Relaxed structures: amorphous Hf60La27Si13 oxide

A learned potential made each cell by melting and quenching, and DFT then relaxed it at 0 K.

A cell of the glass, with its volume free (Hf21La10O65Si4), relaxed in r2SCAN+rVV10:
100
Lattice="11.1908 0 0 0 11.1908 0 0 0 11.1908" pbc="T T T"
O 5.746 6.191 0.083
O 10.548 1.842 0.487
O 2.91 5.818 0.741
Hf 8.816 2.774 0.828
La 6.27 0.388 1.279
Hf 4.612 4.927 1.304
O 4.091 1.12 1.427
O 7.495 7.628 1.445
O 3.206 3.386 1.541
La 2.228 9.974 1.49
La 0.892 4.001 1.564
O 1.006 7.584 1.612
La 9.962 8.297 2.046
O 5.369 9.194 2.206
O 0.158 10.463 2.188
O 7.665 1.997 2.317
O 7.986 9.988 2.283
O 9.909 3.491 2.472
Si 6.938 8.806 2.474
O 9.718 6.227 2.809
O 5.412 3.663 2.868
O 4.88 6.225 2.907
Hf 3.741 2.175 3.182
Si 1.429 7.202 3.156
O 2.778 8.092 3.232
O 2.574 0.305 3.282
O 1.594 5.605 3.33
O 1.603 2.71 3.602
O 5.378 0.942 3.652
La 11.165 0.968 3.757
Hf 4.644 8.017 3.849
O 6.823 8.177 3.963
Hf 9.328 4.743 4.086
O 0.322 7.883 4.12
Hf 6.994 2.021 4.236
Hf 5.407 4.929 4.538
O 7.359 5.49 4.516
O 3.592 3.937 4.81
Si 2.863 11.051 4.815
O 3.874 9.761 4.926
O 8.583 2.984 4.952
Hf 1.584 4.383 5.021
O 10.888 3.904 5.179
O 7.566 0.365 5.285
O 1.37 10.823 5.348
O 4.903 6.807 5.408
O 3.508 1.235 5.47
O 5.863 3.141 5.478
Hf 7.77 7.248 5.646
O 9.364 8.678 5.62
O 9.516 6.122 5.683
O 1.473 6.26 5.986
O 10.371 0.438 6.116
Hf 10.99 7.416 6.102
La 5.453 10.914 6.281
O 7.001 9.094 6.469
Hf 8.729 10.462 6.525
Hf 4.108 2.941 6.838
O 2.066 3.668 6.86
La 9.519 2.72 7.122
La 3.443 6.677 7.319
O 0.443 9.032 7.296
Hf 0.941 11.046 7.347
O 4.764 4.776 7.373
O 7.186 6.687 7.458
O 5.418 1.627 7.593
O 2.848 10.784 7.682
O 8.485 0.718 7.944
O 10.406 6.922 8.167
O 0.604 1.758 8.33
O 4.813 8.196 8.277
O 8.765 9.321 8.393
O 7.569 3.135 8.473
Hf 6.836 8.478 8.487
O 6.247 10.491 8.509
O 10.65 4.245 8.669
O 3.375 2.828 8.847
Hf 1.507 3.854 8.785
Hf 6.865 1.259 9.027
Hf 10.502 8.758 9.025
O 2.121 5.781 9.132
La 6.371 4.85 9.159
O 0.106 10.606 9.32
La 4.006 10.081 9.521
Hf 9.852 5.705 9.858
O 7.884 6.937 9.983
O 5.143 0.901 10.294
Hf 0.562 1.147 10.274
O 1.601 2.932 10.63
O 2.395 8.644 10.578
O 6.26 8.785 10.57
O 10.579 7.716 10.715
O 2.305 0.406 10.826
O 7.766 1.444 10.873
Hf 3.679 2.238 10.884
O 5.138 3.667 10.941
O 8.63 4.423 10.875
Hf 1.648 6.833 10.883
O 0.189 5.349 11.029
Si 6.817 7.385 11.169

A cell of the glass, with its volume free (Hf21La10O67Si5), relaxed in r2SCAN+rVV10:
103
Lattice="11.1473 0 0 0 11.1473 0 0 0 11.1473" pbc="T T T"
O 6.297 5.195 0.125
O 11.11 5.25 0.243
O 7.472 2.721 0.395
O 8.985 8.132 0.526
O 0.668 8.333 0.579
O 3.659 8.895 0.566
O 6.363 8.48 0.705
La 6.664 0.346 0.904
O 2.664 6.548 0.869
O 9.195 11.065 0.898
La 8.904 5.686 1.023
O 5.041 2.236 1.103
Hf 4.928 6.887 1.117
Si 10.571 0.747 1.371
Hf 6.367 3.672 1.845
O 4.481 4.904 1.849
Hf 2.235 8.346 1.911
O 10.254 2.207 1.969
La 3.221 1.123 2.14
O 6.698 6.292 2.345
La 9.776 9.175 2.432
O 0.223 11.08 2.508
O 8.261 4.209 2.67
O 5.277 11.007 2.687
O 4.115 7.728 2.798
O 2.795 10.034 2.838
O 7.214 1.901 2.874
O 2.595 3.294 3.091
Si 3.875 4.286 3.221
O 0.745 8.228 3.408
O 7.958 10.068 3.399
Hf 9.003 2.512 3.495
O 8.926 7.082 3.65
O 5.209 3.439 3.711
Si 7.28 6.719 3.796
Hf 4.707 9.45 3.829
O 3.538 5.352 4.403
O 6.298 7.904 4.35
O 0.95 6.001 4.646
O 3.68 0.426 4.727
La 1.33 10.301 4.69
La 5.975 1.291 4.829
O 8.994 0.964 4.884
O 7.164 5.608 4.971
Hf 10.691 7.333 4.997
O 9.888 3.613 5.054
La 1.413 3.762 5.133
O 3.314 8.798 5.134
O 10.143 9.375 5.051
Hf 8.294 10.175 5.337
Hf 2.704 6.942 5.452
O 6.076 9.984 5.487
O 1.072 1.522 5.848
O 3.471 3.001 6.003
O 7.158 3.131 5.959
Hf 8.51 4.569 6.162
La 5.156 4.499 6.292
O 0.983 8.058 6.345
O 9.671 6.308 6.419
O 4.528 6.804 6.439
Hf 6.105 8.063 6.474
Hf 3.106 1.107 6.577
O 8.102 8.525 6.703
O 2.229 5.535 6.93
La 10.032 1.569 7.039
O 2.103 10.456 6.951
O 5.09 0.86 7.108
O 7.941 0.079 7.165
O 7.098 6.253 7.548
O 9.282 3.747 7.898
Hf 9.027 7.315 8.109
O 5.429 9.068 8.095
Hf 1.048 9.237 8.082
Hf 6.258 11.011 8.331
O 3.002 1.724 8.513
Si 2.683 5.794 8.455
O 0.033 11.058 8.456
O 6.347 3.921 8.749
O 4.185 5.176 8.653
O 10.142 8.9 8.774
O 10.643 6.348 8.946
O 2.326 7.403 8.922
O 0.375 2.586 8.968
O 9.045 1.238 9.333
Hf 10.778 4.391 9.448
Hf 6.096 5.845 9.369
O 1.754 4.978 9.51
O 2.21 10.038 9.538
Hf 1.523 1.018 9.61
O 6.391 1.456 9.553
Hf 7.857 2.867 9.603
O 7.67 7.25 9.756
Hf 4.018 9.081 9.824
Hf 9.719 10.673 9.918
La 4.401 2.757 10.012
O 7.767 9.893 10.038
O 5.06 10.688 10.114
O 4.816 7.164 10.185
O 8.961 4.436 10.29
Hf 1.159 6.676 10.752
Si 7.622 8.47 10.87
O 0.104 0.52 11.051
O 2.57 1.692 11.142

A cell of the glass, with its volume free (Hf21La8O64Si5), relaxed in r2SCAN+rVV10:
98
Lattice="11.0264 0 0 0 11.0264 0 0 0 11.0264" pbc="T T T"
O 0.153 2.428 0.049
O 1.371 9.297 0.224
O 6.971 3.605 0.419
O 9.271 4.871 0.408
O 1.76 5.458 0.47
La 7.372 1.305 0.696
O 3.947 3.612 0.711
O 7.219 7.665 0.707
Hf 10.873 5.933 0.806
O 3.253 7.35 1.441
O 3.159 10.918 1.419
Si 0.61 1.845 1.455
O 0.513 0.232 1.643
Hf 4.019 1.753 1.646
Hf 3.444 5.33 1.605
Si 1.728 10.124 1.57
O 8.634 10.23 1.59
Hf 5.129 7.965 1.727
O 9.994 7.433 1.818
O 2.036 2.376 2.059
La 7.487 4.895 2.34
O 5.362 6.024 2.275
O 10.658 2.39 2.625
O 5.601 0.741 2.703
O 0.096 4.992 2.665
Hf 8.525 8.469 2.72
O 6.611 9.061 2.786
O 7.903 2.477 2.884
O 1.6 9.279 2.928
O 4.823 3.069 3.045
O 2.778 4.618 3.358
O 4.258 8.91 3.4
La 9.493 0.756 3.826
Hf 1.031 3.503 3.779
O 8.081 6.77 3.759
Hf 6.348 2.18 4.082
O 9.675 9.269 4.123
La 10.545 6.531 4.241
Hf 5.763 10.109 4.204
Hf 2.663 9.25 4.617
Hf 4.301 4.281 4.72
O 6.393 4.28 4.683
O 7.195 0.475 4.813
O 2.356 2.089 4.838
O 3.956 10.926 4.963
O 4.073 6.193 5.092
O 10.756 2.506 5.153
O 1.027 5.009 5.279
O 1.25 7.877 5.348
O 1.238 10.525 5.384
O 9.317 4.955 5.473
O 4.872 2.265 5.616
O 6.15 8.658 5.601
Si 3.55 1.327 5.709
La 7.418 6.211 6.029
Hf 10.678 9.288 5.953
O 9.895 0.134 6.162
Hf 2.482 6.386 6.295
Hf 0.815 1.299 6.366
O 9.394 7.715 6.361
O 3.598 8.355 6.381
O 3.226 4.247 6.47
Hf 10.672 4.475 6.922
Si 5.151 8.648 6.918
O 2.841 1.02 7.116
O 1.074 3.066 7.286
O 0.564 6.183 7.486
O 5.332 10.069 7.651
O 5.727 7.429 7.874
O 10.942 9.102 7.943
Si 3.588 4.382 8.045
O 9.013 5.472 8.023
O 3.263 6.011 8.15
La 8.718 0.374 8.289
O 0.139 0.887 8.303
O 5.096 3.865 8.298
Hf 10.013 7.252 8.361
O 10.428 3.691 8.909
O 2.537 9.309 8.895
O 2.77 3.667 9.242
O 8.213 7.912 9.243
Hf 1.121 2.52 9.289
O 8.088 2.212 9.441
O 6.921 5.253 9.522
Hf 0.911 10.276 9.474
La 4.289 10.752 9.534
Hf 8.617 4.145 9.707
Hf 6.275 7.113 9.818
O 2.106 0.822 9.954
O 9.904 10.289 10.011
O 10.953 7.074 10.131
La 2.609 7.332 10.139
O 7.21 10.526 10.109
Hf 5.338 3.902 10.302
O 4.718 5.837 10.633
O 4.926 8.526 10.69
Hf 8.457 9.233 10.818
O 5.156 1.591 10.952

A cell of the glass, with its volume free (Hf21La10O65Si4), relaxed in r2SCAN+rVV10:
100
Lattice="11.073 0 0 0 11.073 0 0 0 11.073" pbc="T T T"
La 6.748 1.227 0.05
O 2.355 4.518 0.015
O 8.263 8.365 0.271
O 7.248 3.605 0.374
La 3.376 9.285 0.987
O 10.302 10.778 1.015
Hf 9.634 7.057 1.112
Hf 9.154 3.8 1.21
O 10.982 5.575 1.231
La 4.627 3.938 1.325
Hf 1.785 5.97 1.373
O 8.705 1.834 1.509
O 7.419 10.496 1.574
O 5.43 8.212 1.668
La 0.962 1.333 1.789
O 8.47 5.546 2.007
O 3.213 2.023 2.23
O 4.752 10.83 2.22
O 1.856 10.4 2.311
Hf 8.983 0.143 2.558
O 2.145 7.659 2.595
O 10.486 3.398 2.689
O 2.827 4.949 2.738
O 5.434 5.522 2.834
O 10.306 8.051 2.777
O 5.588 2.251 2.902
Si 4.358 1.115 3.028
Hf 6.374 9.487 3.023
O 7.514 7.619 3.2
Hf 0.954 9.103 3.54
Hf 7.209 5.65 3.635
O 10.727 10.794 3.64
O 7.892 3.786 4.023
La 4.109 7.136 4.114
O 6.248 0.243 4.22
O 8.737 1.353 4.184
O 8.157 9.796 4.184
O 0.941 1.936 4.373
O 3.675 1.008 4.511
Hf 10.042 4.072 4.508
Hf 9.097 7.942 4.495
Hf 6.847 2.155 4.61
La 2.651 3.416 4.556
O 9.183 5.942 4.713
O 5.556 8.874 4.758
O 2.487 9.161 4.866
O 0.771 4.783 5.033
Hf 10.513 0.967 5.261
O 10.853 8.572 5.304
O 6.194 5.995 5.431
O 5.303 3.419 5.586
O 3.688 5.476 5.864
Hf 6.863 10.38 5.927
O 9.876 2.776 6.02
Hf 2.884 10.829 5.975
Si 5.235 4.956 6.206
O 6.91 1.33 6.478
O 8.342 8.147 6.464
O 0.656 10.899 6.498
O 9.035 10.886 6.549
O 4.808 10.741 6.68
La 1.252 5.998 6.944
Hf 10.333 9.387 7.153
O 2.734 1.361 7.332
O 6.438 9.231 7.729
O 5.538 4.795 7.805
O 2.642 9.858 7.801
La 4.882 2.201 7.93
O 0.168 7.783 7.922
Si 7.653 8.148 7.99
La 8.919 1.824 8.106
O 2.454 4.183 8.237
O 2.678 7.28 8.289
O 0.256 2.02 8.48
O 8.653 4.316 8.517
Hf 4.549 9.8 8.542
O 8.89 8.916 8.704
Hf 1.56 0.476 8.785
O 7.077 6.98 8.943
O 6.948 2.486 9.049
O 0.118 5.203 8.95
O 11.068 10.179 9.032
La 3.795 5.744 9.444
O 4.958 0.337 9.505
Hf 1.376 8.348 9.473
Hf 1.245 3.438 9.617
Hf 6.823 4.446 9.637
Si 9.765 4.816 9.569
O 8.439 0.298 9.919
O 4.915 3.54 10.058
O 4.946 8.501 10.054
O 2.343 10.011 10.173
O 1.864 1.675 10.441
O 10.26 3.507 10.537
Hf 9.553 9.822 10.494
O 8.907 5.692 10.618
O 5.759 5.796 10.942
O 10.871 8.115 10.864
O 2.418 7.242 10.96
Hf 6.402 7.626 11.017

A cell of the glass, with its volume free (Hf21La10O67Si5), relaxed in r2SCAN+rVV10:
103
Lattice="11.2044 0 0 0 11.2044 0 0 0 11.2044" pbc="T T T"
Si 3.381 0.872 0.359
Hf 7.955 9.995 0.394
O 1.951 1.657 0.542
La 2.609 4.031 0.572
O 4.536 1.981 0.659
La 0.508 8.823 0.82
O 6.039 10.878 0.753
Hf 10.653 5.33 0.911
O 6.644 4.338 1.013
Hf 5.715 6.357 1.028
O 6.951 8.278 1.028
Hf 6.524 1.633 1.127
O 8.386 0.54 1.266
O 3.461 10.782 1.351
O 1.182 6.205 1.594
O 3.993 5.432 1.736
O 4.448 7.85 1.737
O 9.374 9.227 1.843
O 10.015 3.522 2.06
O 9.179 6.188 2.069
Hf 5.171 9.611 2.077
O 0.56 10.843 2.394
O 2.128 8.74 2.624
Hf 8.205 7.782 2.703
O 1.426 3.449 2.767
Hf 2.852 6.866 2.761
O 6.696 2.08 3.005
O 6.62 6.405 2.972
La 9.704 0.106 3.138
La 7.934 4.219 3.157
O 6.939 9.562 3.173
Hf 2.368 10.777 3.215
Si 11.093 3.328 3.302
O 3.093 1.495 3.683
O 4.411 10.291 3.773
O 10.833 1.926 4.115
O 4.911 4.197 4.218
O 2.268 5.527 4.177
Hf 2.958 3.513 4.264
O 10.611 4.553 4.272
O 4.197 7.23 4.381
O 8.658 8.161 4.646
La 5.232 1.29 4.835
Hf 5.652 5.921 4.934
O 7.956 0.234 5.003
O 2.033 10.149 5.14
O 0.9 7.714 5.246
Hf 7.12 9.536 5.164
O 7.673 5.428 5.288
Hf 0.687 5.655 5.514
O 8.032 2.722 5.655
O 1.595 3.652 5.688
Si 0.891 9.202 5.878
O 3.878 2.564 6.035
O 6.38 7.757 5.988
O 10.742 10.047 5.964
La 3.858 8.633 6.136
O 5.593 10.344 6.172
Si 8.139 1.221 6.275
O 9.986 5.985 6.391
La 0.522 1.801 6.474
Hf 8.51 7.349 6.586
Hf 8.678 4.332 6.777
O 5.19 5.533 6.823
O 8.1 9.498 6.987
O 9.446 0.983 7.213
O 10.451 3.585 7.238
O 1.62 5.655 7.256
O 6.984 0.961 7.43
O 1.579 9.047 7.407
La 3.455 4.133 7.689
O 7.809 5.956 8.003
O 1.224 0.324 8.169
O 3.823 7.153 8.219
O 9.749 7.738 8.192
Hf 6.381 10.094 8.161
O 7.991 3.378 8.448
O 4.373 9.847 8.37
La 10.272 10.037 8.365
Hf 5.777 6.491 8.637
O 1.614 2.903 8.789
La 0.209 5.009 8.919
O 6.799 8.281 8.884
Hf 2.453 10.034 9.028
Hf 8.353 1.518 9.094
O 5.488 4.56 9.306
Si 3.203 7.001 9.74
O 7.563 10.908 9.655
O 10.184 1.259 9.752
O 2.447 5.578 9.896
Hf 8.84 7.153 9.87
O 3.232 0.48 9.996
Hf 0.959 1.396 9.954
Hf 7.285 4.304 10.227
O 2.355 8.308 10.185
O 0.817 10.429 10.334
O 9.206 5.064 10.388
O 9.265 9.062 10.413
O 7.015 6.332 10.521
O 4.64 6.88 10.496
O 7.427 2.317 10.69
O 10.704 6.919 10.795
O 0.439 3.95 11.048

A cell of the glass, with its volume free (Hf22La10O67Si4), relaxed in r2SCAN+rVV10:
103
Lattice="11.2407 0 0 0 11.2407 0 0 0 11.2407" pbc="T T T"
O 3.981 3.561 0.025
O 10.034 9.585 0.261
O 6.903 5.307 0.532
O 5.212 7.786 0.904
La 2.991 7.889 0.965
Hf 6.31 9.426 1.032
O 9.295 6.601 1.076
O 0.706 7.969 1.26
O 7.775 10.971 1.392
O 8.736 2.651 1.52
O 4.563 10.444 1.626
La 4.155 1.832 1.708
Hf 8.796 4.759 1.702
O 3.136 5.945 2.186
O 2.243 3.315 2.512
O 6.239 1.945 2.746
La 5.79 6.507 2.701
O 7.004 8.596 2.723
Hf 8.105 1.143 2.764
O 10.451 4.827 2.846
La 10.46 7.5 2.857
O 4.688 4.132 3.111
Si 3.102 4.592 3.076
O 7.435 4.936 3.134
O 2.844 9.106 3.154
Si 3.979 10.26 3.157
O 3.534 0.497 3.657
O 9.971 0.766 3.723
O 9.437 9.409 3.966
La 0.336 3.272 4.059
Hf 6.387 3.491 4.123
O 5.153 9.814 4.212
O 8.203 2.579 4.469
O 7.38 0.185 4.564
O 2.484 4.749 4.579
Hf 7.236 9.38 4.589
Si 10.221 10.673 4.63
O 4.477 6.969 4.656
O 0.531 7.163 4.837
O 7.376 7.255 5.042
O 0.535 10.654 5.121
La 2.47 8.379 5.469
O 5.319 2.625 5.598
O 6.607 4.849 5.738
La 4.921 0.327 5.904
Hf 8.43 1.382 6.071
O 2.087 2.335 6.06
O 9.394 10.756 6.098
O 0.418 4.49 6.204
O 9.328 5.522 6.236
Hf 5.463 6.513 6.228
O 10.526 2.006 6.282
Si 8.299 6.775 6.312
O 6.464 9.526 6.399
O 9.46 7.924 6.497
Hf 2.514 4.31 6.574
Hf 1.102 0.716 6.674
Hf 11.239 6.617 6.686
O 2.652 10.594 6.935
O 4.427 4.941 7.048
O 8.285 3.162 7.128
O 2.051 6.316 7.086
O 6.704 1.347 7.31
Hf 6.227 3.545 7.286
O 0.664 8.495 7.267
Hf 10.127 3.778 7.4
O 4.324 7.763 7.351
O 7.241 6.912 7.564
Hf 10.108 9.447 7.694
O 11.051 11.211 8.17
O 4.905 10.959 8.252
O 10.622 5.437 8.518
O 1.969 1.242 8.573
La 6.142 8.948 8.603
O 4.9 2.803 8.73
O 2.191 4.16 8.677
O 8.432 9.803 8.705
Hf 3.14 6.875 8.804
O 6.96 4.587 8.956
Hf 3.061 10.661 9.028
O 10.43 2.706 9.164
O 10.273 8.05 9.28
Hf 6.034 1.082 9.39
O 8.063 1.012 9.48
O 3.5 8.785 9.614
Hf 3.083 2.648 9.726
O 4.524 6.004 9.843
Hf 0.275 1.04 9.918
La 8.476 6.536 10.062
O 1.611 6.926 10.187
O 1.315 10.424 10.311
O 3.915 0.843 10.355
La 0.519 4.731 10.407
Hf 5.691 4.45 10.497
O 6.3 10.647 10.501
Hf 8.514 10.512 10.628
Hf 8.703 2.502 10.684
Hf 0.272 8.693 10.683
O 1.364 2.462 10.858
O 6.596 2.533 10.852
O 9.426 4.397 10.927
O 7.531 8.558 10.872
O 9.928 0.903 11.101
